Relaxed point defects in In2SbAs (P-4m2)

Each is one defect in a periodic cell, named by the atoms that it adds and removes. Nearby atoms may have rearranged, and its site needn't be the most stable one. Unless it was free, the lattice is the bulk crystal's, which may come from another functional.

Fe in place of one In atom (As12FeIn23Sb12, charge -1, atomic moments summing to 3.5 μB), loosely relaxed in r2SCAN+rVV10:
48
Lattice="-4.4563 -8.9126 -6.3086 4.4563 -8.9126 6.3086 -8.9126 4.4563 6.3086" pbc="T T T"
As -6.56 -6.689 -3.27
As -2.35 -6.687 -3.274
As -2.241 -11.15 -3.151
In -6.676 -8.88 -1.742
In -2.242 -8.874 -1.737
In -6.673 -4.494 -1.742
In -2.239 -4.496 -1.738
In -2.144 -13.36 -1.637
Sb -4.441 -13.369 -0.006
Sb -8.897 -8.904 -0.022
Sb -4.462 -8.917 -0.014
Sb -0.022 -8.916 -0.013
Sb -8.903 -4.462 -0.034
Sb -4.462 -4.458 -0.013
Sb -0.023 -4.456 -0.009
Sb 0.015 -17.613 0.169
Sb 0.015 -13.582 0.158
In 0.011 -11.203 1.619
In -0.007 -2.17 1.624
In -4.459 -11.142 1.685
In -8.935 -6.674 1.673
In -4.471 -6.691 1.677
In 0.019 -6.688 1.69
In -8.955 -2.231 1.668
In -4.473 -2.224 1.669
Fe -0.001 -15.593 1.811
As -2.211 -11.144 3.134
As -2.229 -6.686 3.148
As -6.709 -2.23 3.143
As -2.231 -2.229 3.135
As -6.686 -11.141 3.171
As 2.23 -11.131 3.157
As -6.706 -6.697 3.164
In -2.212 -8.922 4.613
In -6.696 -4.456 4.618
In -2.22 -4.449 4.617
In -6.696 -0.005 4.626
In -6.754 -13.368 4.671
In -6.754 -8.914 4.666
In 2.321 -8.917 4.674
Sb -4.456 -8.91 6.287
Sb 0.019 -8.903 6.302
Sb -4.455 -4.456 6.305
In -4.456 -6.695 7.99
In 0.023 -6.678 8.011
In -4.448 -2.22 7.988
As -2.228 -6.675 9.478
As -6.666 -2.224 9.485

Fe in place of one In atom (As12FeIn23Sb12, charge +1, atomic moments summing to 3.6 μB), loosely relaxed in r2SCAN+rVV10:
48
Lattice="-4.4563 -8.9126 -6.3086 4.4563 -8.9126 6.3086 -8.9126 4.4563 6.3086" pbc="T T T"
As -6.532 -6.676 -3.297
As -2.36 -6.684 -3.284
As -2.216 -11.144 -3.136
In -2.223 -13.399 -1.662
In -6.668 -8.876 -1.726
In -2.248 -8.881 -1.704
In -6.667 -4.496 -1.71
In -2.252 -4.486 -1.705
Sb -8.901 -8.894 -0.039
Sb -4.464 -8.912 -0.012
Sb -8.906 -4.471 -0.015
Sb -4.466 -4.482 0.005
Sb 0.006 -17.57 0.11
Sb 0.013 -13.613 0.11
In 0.014 -11.209 1.738
In -4.44 -11.138 1.675
In -8.925 -6.691 1.669
In -4.483 -6.707 1.699
In -0.004 -6.688 1.686
In -8.941 -2.238 1.664
In -4.49 -2.237 1.668
In -0.006 -2.161 1.723
Fe 0.008 -15.597 1.812
As -6.679 -11.138 3.134
As -2.233 -6.688 3.141
As -2.252 -2.211 3.14
As -2.226 -11.155 3.162
As -6.722 -6.71 3.175
As -6.721 -2.237 3.154
In -6.691 -13.338 4.628
In -6.687 -8.946 4.635
In -2.217 -8.909 4.616
In 2.233 -8.874 4.643
In -6.68 -4.466 4.61
In -2.222 -4.453 4.604
In -6.685 -0.001 4.607
Sb -4.449 -8.914 6.31
Sb -0.004 -8.902 6.322
Sb -8.918 -4.506 6.291
Sb -4.449 -4.455 6.292
Sb -0.005 -4.456 6.307
Sb -8.923 0.039 6.29
In -4.433 -2.215 7.948
In -4.438 -6.678 7.971
In 0.016 -6.671 8.014
As -6.666 -2.222 9.43
As -6.646 -6.676 9.483
As -2.232 -6.666 9.483

Fe in place of one In atom (As12FeIn23Sb12, charge +3, atomic moments summing to 2.5 μB), relaxed in r2SCAN+rVV10:
48
Lattice="-4.4563 -8.9126 -6.3086 4.4563 -8.9126 6.3086 -8.9126 4.4563 6.3086" pbc="T T T"
As -6.542 -6.678 -3.282
As -2.373 -6.688 -3.265
In -2.214 -13.393 -1.685
In -6.656 -8.886 -1.737
In -2.253 -8.893 -1.719
In -6.66 -4.494 -1.722
In -2.259 -4.484 -1.717
Sb -4.448 -13.364 0.003
Sb -4.464 -8.915 -0.007
Sb -8.908 -4.475 -0.027
Sb -4.469 -4.471 0.009
Sb -0.02 -4.421 -0.024
Sb -0.001 -17.599 0.113
Sb 0.009 -13.584 0.114
In 0.011 -11.195 1.726
In -4.434 -11.139 1.697
In -8.914 -6.698 1.701
In -4.466 -6.699 1.705
In 0.007 -6.685 1.676
In -8.961 -2.244 1.695
In -4.489 -2.231 1.686
In -0.003 -2.172 1.706
Fe -0.003 -15.593 1.794
As -6.673 -11.136 3.141
As -2.219 -6.688 3.138
As -6.722 -2.24 3.15
As -2.243 -2.216 3.135
As -2.222 -11.153 3.167
As -11.134 -6.69 3.162
As -6.698 -6.711 3.168
In -6.707 -13.34 4.626
In -6.697 -8.937 4.633
In -2.213 -8.904 4.603
In 2.235 -8.878 4.624
In -6.69 -4.469 4.609
In -2.211 -4.455 4.589
In -6.699 -0.007 4.602
Sb -4.444 0.014 6.249
Sb -4.446 -8.911 6.309
Sb 0.003 -8.899 6.33
Sb -8.927 -4.501 6.286
Sb -4.443 -4.453 6.277
In -4.446 -6.673 8.013
In 0.015 -6.669 8.024
In -4.431 -2.213 7.987
As -6.67 -2.222 9.433
As -6.664 -6.676 9.483
As -2.225 -6.665 9.48

Fe in place of one In atom (As12FeIn23Sb12, charge -3, atomic moments summing to 2.2 μB), loosely relaxed in r2SCAN+rVV10:
48
Lattice="-4.4563 -8.9126 -6.3086 4.4563 -8.9126 6.3086 -8.9126 4.4563 6.3086" pbc="T T T"
As -6.485 -6.678 -3.297
As -2.395 -6.695 -3.297
As -2.227 -11.129 -3.151
In -6.681 -8.836 -1.761
In -2.236 -8.844 -1.761
In -6.697 -4.527 -1.753
In -2.238 -4.539 -1.767
In -2.143 -13.343 -1.653
Sb -4.428 -13.384 0.01
Sb -8.895 -8.9 -0.013
Sb -4.456 -8.918 -0.015
Sb -0.024 -8.917 -0.001
Sb -4.456 -4.451 -0.026
Sb -0.031 -4.459 0.001
Sb -8.917 -4.432 -0.029
Sb -0.026 -17.607 0.164
Sb -0.02 -13.586 0.155
In 0.007 -11.212 1.607
In 0.014 -2.162 1.608
In -4.461 -11.143 1.692
In -8.928 -6.655 1.666
In -4.457 -6.682 1.666
In 0.035 -6.688 1.689
In -8.982 -2.235 1.718
In -4.44 -2.226 1.672
Fe 0.019 -15.594 1.757
As -2.203 -11.152 3.146
As -6.687 -2.225 3.137
As -2.201 -2.221 3.149
As 2.223 -11.161 3.157
As -6.688 -11.139 3.186
As -6.688 -6.689 3.158
As -2.213 -6.688 3.155
As 2.249 -6.69 3.194
In -2.227 -8.929 4.619
In -6.706 -4.448 4.61
In -2.216 -4.445 4.62
In -6.707 -0.001 4.624
In -6.799 -13.374 4.689
In -6.797 -8.903 4.674
In 2.309 -8.949 4.661
Sb -4.476 -8.931 6.294
Sb 0.018 -8.893 6.311
Sb -4.459 -4.462 6.315
In -4.46 -6.711 7.999
In -4.453 -2.216 7.999
In 0.069 -6.684 8.06
As -2.225 -6.674 9.479

Fe in place of one In atom (As12FeIn23Sb12, charge -2, atomic moments summing to 2.8 μB), loosely relaxed in r2SCAN+rVV10:
48
Lattice="-4.4563 -8.9126 -6.3086 4.4563 -8.9126 6.3086 -8.9126 4.4563 6.3086" pbc="T T T"
Sb -4.44 -8.712 -6.136
As -6.476 -6.683 -3.307
As -2.448 -6.692 -3.305
As -2.24 -11.149 -3.142
In -6.678 -8.84 -1.759
In -2.241 -8.847 -1.756
In -6.688 -4.526 -1.756
In -2.237 -4.536 -1.755
In -2.126 -13.354 -1.624
Sb -4.436 -13.38 0.001
Sb -8.892 -8.906 -0.014
Sb -4.464 -8.922 -0.02
Sb -0.025 -8.918 -0.014
Sb -0.025 -4.46 -0.009
Sb -8.902 -4.44 -0.023
Sb -4.463 -4.447 -0.027
Sb 0.02 -13.577 0.166
In 0.006 -11.199 1.623
In -0.003 -2.179 1.626
Fe -0.004 -15.595 1.718
In -4.462 -11.144 1.685
In -8.939 -6.663 1.672
In -4.466 -6.684 1.657
In 0.028 -6.69 1.688
In -9.009 -2.23 1.716
In -4.468 -2.222 1.669
As -2.217 -11.146 3.146
As -2.228 -6.681 3.145
As -6.715 -2.226 3.137
As -2.231 -2.221 3.146
As -6.684 -11.14 3.183
As 2.225 -11.143 3.167
As -6.697 -6.688 3.155
As 2.243 -6.688 3.19
In -2.214 -8.919 4.617
In -6.696 -4.45 4.619
In -2.213 -4.444 4.621
In -6.693 -0.005 4.631
In -6.76 -13.381 4.685
In -6.762 -8.899 4.674
In 2.329 -8.935 4.687
Sb -4.455 -8.924 6.294
Sb 0.016 -8.89 6.308
Sb -4.453 -4.458 6.31
In -4.459 -6.706 7.997
In 0.072 -6.677 8.05
In -4.449 -2.221 8.001
As -2.218 -6.68 9.471

Fe in place of one In atom (As12FeIn23Sb12, atomic moments summing to 4.2 μB), loosely relaxed in r2SCAN+rVV10:
48
Lattice="-4.4563 -8.9126 -6.3086 4.4563 -8.9126 6.3086 -8.9126 4.4563 6.3086" pbc="T T T"
As -6.544 -6.687 -3.281
As -2.36 -6.686 -3.279
As -2.228 -11.15 -3.143
In -6.668 -8.882 -1.731
In -2.25 -8.879 -1.721
In -6.667 -4.493 -1.73
In -2.249 -4.487 -1.725
In -2.186 -13.375 -1.646
Sb -4.45 -13.366 0.004
Sb -4.464 -8.916 -0.005
Sb -0.014 -8.925 -0.018
Sb -8.901 -4.469 -0.026
Sb -4.465 -4.467 -0.003
Sb -0.018 -4.446 -0.016
Sb 0.012 -17.648 0.136
Sb 0.015 -13.546 0.133
In 0.01 -11.18 1.673
In -4.453 -11.139 1.686
In -8.931 -6.685 1.67
In -4.473 -6.697 1.689
In 0.01 -6.687 1.688
In -8.95 -2.236 1.661
In -4.479 -2.233 1.673
In -0.008 -2.191 1.674
Fe 0.001 -15.597 1.783
As -2.229 -6.687 3.149
As -6.717 -2.234 3.145
As -2.241 -2.226 3.145
As -6.686 -11.138 3.159
As -2.219 -11.146 3.15
As -6.711 -6.701 3.166
In -6.717 -13.356 4.649
In -2.215 -8.916 4.616
In -6.688 -4.46 4.614
In -2.22 -4.454 4.615
In -6.692 -0.004 4.615
In -6.715 -8.923 4.651
In 2.272 -8.898 4.66
Sb -4.45 -8.91 6.301
Sb 0.005 -8.906 6.317
Sb -4.453 -4.455 6.3
Sb -4.444 0.012 6.276
In -4.449 -6.684 7.983
In 0.021 -6.675 8.004
In -4.441 -2.217 7.97
As -6.666 -6.669 9.474
As -2.226 -6.672 9.478
As -6.663 -2.222 9.465

Fe in place of one In atom (As12FeIn23Sb12, charge +2, atomic moments summing to 3 μB), relaxed in r2SCAN+rVV10:
48
Lattice="-4.4563 -8.9126 -6.3086 4.4563 -8.9126 6.3086 -8.9126 4.4563 6.3086" pbc="T T T"
As -6.528 -6.677 -3.283
As -2.352 -6.681 -3.271
In -2.2 -13.391 -1.694
In -6.651 -8.883 -1.738
In -2.247 -8.889 -1.717
In -6.653 -4.491 -1.72
In -2.251 -4.474 -1.716
Sb -4.426 -13.364 -0.006
Sb -8.89 -8.89 -0.047
Sb -4.455 -8.915 -0.01
Sb -8.903 -4.465 -0.014
Sb -4.457 -4.471 0.009
Sb 0.016 -17.589 0.102
Sb 0.027 -13.596 0.101
In 0.025 -11.202 1.727
In -4.422 -11.139 1.675
In -8.906 -6.69 1.663
In -4.459 -6.702 1.692
In 0.018 -6.684 1.676
In -8.938 -2.236 1.662
In -4.479 -2.233 1.674
In 0.005 -2.164 1.71
Fe 0.015 -15.595 1.796
As -6.665 -11.136 3.134
As -2.207 -6.688 3.136
As -2.23 -2.216 3.138
As -2.208 -11.154 3.162
As -11.117 -6.684 3.157
As -6.697 -6.704 3.165
As -6.712 -2.233 3.153
In -6.685 -13.341 4.604
In -6.677 -8.937 4.612
In -2.204 -8.907 4.601
In 2.247 -8.875 4.617
In -6.673 -4.465 4.598
In -2.204 -4.456 4.59
In -6.675 0.005 4.591
Sb -4.437 -8.907 6.317
Sb 0.022 -8.905 6.325
Sb -8.915 -4.504 6.283
Sb -4.435 -4.452 6.287
Sb -8.916 0.042 6.281
In -4.415 -2.207 7.94
In -4.43 -6.668 7.973
In 0.032 -6.668 7.995
As -6.647 -2.22 9.424
As -6.643 -6.672 9.476
As -2.212 -6.665 9.469

Cr in place of one In atom (As12CrIn23Sb12, charge +3, atomic moments summing to 1 μB), relaxed in r2SCAN+rVV10:
48
Lattice="-4.4563 -8.9126 -6.3086 4.4563 -8.9126 6.3086 -8.9126 4.4563 6.3086" pbc="T T T"
As -6.552 -6.694 -3.312
As -2.336 -6.69 -3.304
As -2.231 -11.17 -3.146
In -6.666 -8.913 -1.761
In -6.66 -4.486 -1.753
In -2.179 -13.39 -1.651
In -2.231 -8.898 -1.739
In -2.233 -4.471 -1.739
Sb -4.46 -8.912 -0.054
Sb -8.897 -4.489 -0.05
Sb -0.027 -8.949 -0.016
Sb -4.458 -4.48 -0.038
Sb -0.025 -4.425 -0.018
Sb 0.02 -17.571 0.174
Sb 0.018 -13.614 0.171
In 0.016 -11.201 1.679
In -4.444 -11.127 1.723
In -8.929 -6.694 1.717
In -4.48 -6.714 1.748
In 0.011 -6.687 1.659
In -8.906 -2.231 1.666
In -4.485 -2.248 1.723
In 0.004 -2.165 1.667
Cr 0.005 -15.588 1.839
As -2.209 -11.146 3.146
As -2.213 -6.688 3.133
As -2.228 -2.236 3.12
As -6.685 -11.126 3.153
As -6.723 -6.718 3.185
As -6.719 -2.247 3.165
In -6.723 -13.324 4.648
In -2.219 -8.913 4.594
In -6.716 -4.475 4.627
In -2.224 -4.458 4.585
In -6.719 -0.005 4.615
In -6.723 -8.941 4.666
In 2.281 -8.873 4.66
Sb -4.446 0.017 6.24
Sb -4.449 -8.89 6.292
Sb 0.004 -8.913 6.301
Sb -4.454 -4.444 6.271
Sb 0.005 -4.447 6.284
In -4.454 -6.667 8.024
In -0.03 -6.664 8.025
In -4.444 -2.216 8.008
As -2.243 -6.655 9.502
As -6.668 -6.644 9.475
As -6.672 -2.216 9.45

Cr in place of one In atom (As12CrIn23Sb12, charge +1, atomic moments summing to 2.1 μB), loosely relaxed in r2SCAN+rVV10:
48
Lattice="-4.4563 -8.9126 -6.3086 4.4563 -8.9126 6.3086 -8.9126 4.4563 6.3086" pbc="T T T"
As -6.606 -6.685 -3.293
In -2.2 -13.388 -1.652
In -6.67 -8.905 -1.75
In -2.245 -8.9 -1.719
In -6.665 -4.477 -1.743
In -2.25 -4.469 -1.715
Sb -4.461 -13.361 -0.002
Sb -8.893 -8.9 -0.041
Sb -4.468 -8.916 -0.025
Sb -0.013 -8.942 -0.017
Sb -8.897 -4.479 -0.023
Sb -4.472 -4.475 -0.009
Sb -0.016 -4.431 -0.015
Sb 0.019 -17.627 0.157
Sb 0.017 -13.561 0.153
In -8.892 -2.243 1.646
In 0.015 -11.181 1.702
In -4.45 -11.133 1.675
In -8.921 -6.697 1.673
In -4.481 -6.707 1.683
In 0.01 -6.686 1.679
In -4.481 -2.239 1.666
In 0.002 -2.187 1.697
Cr 0.003 -15.59 1.851
As -11.21 -2.233 3.034
As -2.226 -11.138 3.146
As -2.23 -6.685 3.13
As -2.243 -2.237 3.131
As -6.683 -11.13 3.152
As -11.127 -6.704 3.168
As -6.711 -6.709 3.173
As -6.697 -2.238 3.162
In -6.702 -13.334 4.636
In -6.705 -8.933 4.65
In -2.223 -8.905 4.598
In -6.689 -4.47 4.615
In -2.234 -4.461 4.599
In -6.691 -0.004 4.619
In 2.26 -8.876 4.657
Sb -4.445 -8.906 6.314
Sb -0.004 -8.908 6.317
Sb -4.452 -4.456 6.301
In -4.455 -6.677 7.988
In -0.047 -6.67 7.982
In -4.437 -2.215 7.962
As -6.661 -6.657 9.485
As -2.248 -6.665 9.498
As -6.662 -2.218 9.454

Cr in place of one In atom (As12CrIn23Sb12, charge -1, atomic moments summing to 3.3 μB), loosely relaxed in r2SCAN+rVV10:
48
Lattice="-4.4563 -8.9126 -6.3086 4.4563 -8.9126 6.3086 -8.9126 4.4563 6.3086" pbc="T T T"
As -6.646 -6.681 -3.253
As -2.221 -11.121 -3.133
In -2.186 -13.366 -1.668
In -6.702 -8.856 -1.724
In -2.206 -8.855 -1.705
In -6.711 -4.512 -1.717
In -2.212 -4.51 -1.708
Sb 0.002 -8.959 0.02
Sb -8.908 -8.907 0.005
Sb -4.46 -8.909 -0.031
Sb -4.464 -4.464 -0.028
Sb -8.918 -4.449 0.001
Sb -0.004 -4.416 0.022
Sb -0.008 -17.613 0.067
Sb 0.01 -13.578 0.058
In 0 -11.255 1.667
In -4.457 -11.143 1.65
In -8.92 -6.672 1.685
In -4.466 -6.69 1.663
In 0.01 -6.686 1.676
In -8.905 -2.228 1.707
In -4.44 -2.233 1.655
In 0.017 -2.119 1.665
Cr 0.006 -15.592 1.821
As -2.234 -11.164 3.141
As -6.672 -11.141 3.144
As -2.231 -6.687 3.138
As -11.182 -2.226 3.07
As -2.218 -2.207 3.144
As 2.221 -11.157 3.17
As -6.687 -6.689 3.162
As 2.229 -6.684 3.154
As -6.659 -2.228 3.155
In -6.728 -13.358 4.648
In -6.712 -8.922 4.636
In -2.223 -8.926 4.601
In 2.26 -8.913 4.639
In -6.686 -4.455 4.623
In -2.217 -4.446 4.602
In -6.69 0 4.633
Sb -4.451 -8.926 6.297
Sb -0.003 -8.9 6.302
Sb -4.446 -4.458 6.302
Sb 0.004 -4.474 6.298
In -4.482 -6.698 7.983
In -0.026 -6.683 8.028
In -4.452 -2.227 7.991
As -2.267 -6.679 9.48

Cr in place of one In atom (As12CrIn23Sb12, charge -3, atomic moments summing to 3.2 μB), loosely relaxed in r2SCAN+rVV10:
48
Lattice="-4.4563 -8.9126 -6.3086 4.4563 -8.9126 6.3086 -8.9126 4.4563 6.3086" pbc="T T T"
Cr -4.425 -6.669 -4.412
As -6.644 -6.686 -3.262
In -6.743 -4.518 -1.753
In -2.148 -13.338 -1.675
In -6.72 -8.851 -1.747
In -2.2 -8.845 -1.731
In -2.218 -4.523 -1.735
Sb -4.478 -4.466 -0.052
Sb -8.913 -8.905 0.013
Sb -4.459 -8.906 -0.042
Sb 0.003 -8.915 0.022
Sb -0.02 -4.455 0.031
Sb -8.943 -4.434 -0.017
Sb -0.039 -17.626 0.137
Sb -0.011 -13.56 0.111
In 0.005 -11.222 1.605
In -4.417 -2.237 1.645
In 0.03 -2.148 1.617
In -4.463 -11.138 1.653
In -8.914 -6.651 1.676
In -4.45 -6.683 1.653
In 0.035 -6.687 1.707
In -8.879 -2.227 1.705
As -2.217 -11.16 3.123
As -11.136 -2.228 3.071
As -6.626 -2.228 3.149
As -2.193 -2.215 3.14
As 2.214 -11.176 3.151
As -6.673 -11.138 3.167
As -11.129 -6.651 3.158
As -6.669 -6.682 3.153
As -2.22 -6.689 3.154
As 2.252 -6.694 3.193
In 2.291 -8.957 4.645
In -6.783 -8.904 4.647
In -2.237 -8.94 4.6
In -6.694 -4.453 4.615
In -2.218 -4.44 4.611
In -6.712 -0.006 4.634
In -6.809 -13.366 4.671
Sb -4.474 -8.933 6.28
Sb 0.002 -8.899 6.297
Sb -4.451 -4.459 6.314
Sb 0.025 -4.475 6.299
In -4.482 -6.715 7.981
In -0.034 -6.687 8.033
In -4.452 -2.224 8.004
As -2.274 -6.684 9.489

Cr in place of one In atom (As12CrIn23Sb12, charge -2, atomic moments summing to 3.8 μB), loosely relaxed in r2SCAN+rVV10:
48
Lattice="-4.4563 -8.9126 -6.3086 4.4563 -8.9126 6.3086 -8.9126 4.4563 6.3086" pbc="T T T"
As -6.662 -6.687 -3.25
As -2.232 -11.119 -3.145
In -2.14 -13.343 -1.658
In -6.709 -8.857 -1.74
In -2.192 -8.846 -1.727
In -6.731 -4.514 -1.742
In -2.205 -4.525 -1.732
Sb -4.468 -4.457 -0.056
Sb -8.9 -8.91 0.018
Sb -4.455 -8.91 -0.044
Sb 0.009 -8.91 0.014
Sb -0.009 -4.454 0.019
Sb -8.929 -4.434 -0.006
Sb -0.013 -17.649 0.114
Sb 0.011 -13.538 0.098
In -0.001 -11.21 1.611
In -4.459 -6.679 1.643
In -4.431 -2.235 1.647
In 0.021 -2.155 1.621
In -4.473 -11.139 1.655
In -8.924 -6.657 1.684
In 0.029 -6.682 1.702
In -8.908 -2.227 1.721
Cr -0.007 -15.586 1.856
As -2.23 -11.156 3.123
As -6.676 -6.675 3.147
As -2.233 -6.687 3.142
As -11.183 -2.23 3.064
As -6.645 -2.225 3.149
As -2.208 -2.218 3.135
As 2.203 -11.169 3.153
As -6.682 -11.142 3.171
As 2.237 -6.693 3.196
In -6.755 -8.896 4.649
In -2.228 -8.934 4.603
In -6.677 -4.45 4.624
In -2.211 -4.443 4.609
In -6.687 -0.005 4.645
In -6.77 -13.38 4.672
In 2.305 -8.956 4.655
Sb -4.463 -8.932 6.288
Sb 0.007 -8.901 6.289
Sb -4.44 -4.457 6.314
Sb 0.022 -4.474 6.296
In -4.488 -6.71 7.986
In -0.031 -6.69 8.027
In -4.46 -2.226 8.015
As -2.272 -6.692 9.478

Cr in place of one In atom (As12CrIn23Sb12, atomic moments summing to 2.7 μB), loosely relaxed in r2SCAN+rVV10:
48
Lattice="-4.4563 -8.9126 -6.3086 4.4563 -8.9126 6.3086 -8.9126 4.4563 6.3086" pbc="T T T"
Cr -4.447 -6.675 -4.375
As -6.689 -6.69 -3.33
As -2.21 -11.164 -3.127
In -6.691 -8.882 -1.763
In -6.682 -4.502 -1.764
In -2.226 -8.874 -1.74
In -2.231 -4.495 -1.739
In -2.188 -13.391 -1.622
Sb -4.467 -8.91 -0.052
Sb -8.89 -8.903 -0.022
Sb -8.881 -4.475 -0.025
Sb -4.466 -4.482 -0.041
Sb -0.017 -4.434 -0.01
Sb 0.014 -17.613 0.163
Sb 0.013 -13.573 0.151
In -8.819 -2.235 1.645
In -4.443 -2.243 1.639
In 0.003 -11.192 1.69
In -4.469 -11.132 1.654
In -8.916 -6.689 1.681
In -4.483 -6.706 1.665
In 0.01 -6.688 1.679
In 0.019 -2.177 1.688
As -11.118 -2.232 2.994
As -2.243 -11.145 3.131
As -2.237 -6.685 3.122
As -2.227 -2.231 3.126
As -6.682 -11.129 3.155
As 2.227 -11.111 3.188
As -6.7 -6.716 3.177
As -6.638 -2.236 3.159
In -2.223 -8.912 4.59
In -6.68 -4.468 4.615
In -2.235 -4.455 4.595
In -6.685 -0.005 4.632
In -6.72 -13.322 4.678
In -6.718 -8.938 4.677
In 2.272 -8.877 4.69
Sb -4.436 -8.899 6.3
Sb -0.018 -8.901 6.307
Sb -8.922 -4.485 6.291
Sb -4.452 -4.456 6.304
Sb -0.021 -4.458 6.299
In -4.481 -6.68 7.995
In -0.113 -6.671 8.001
In -4.448 -2.221 7.98
As -2.296 -6.656 9.522
As -6.674 -2.222 9.469
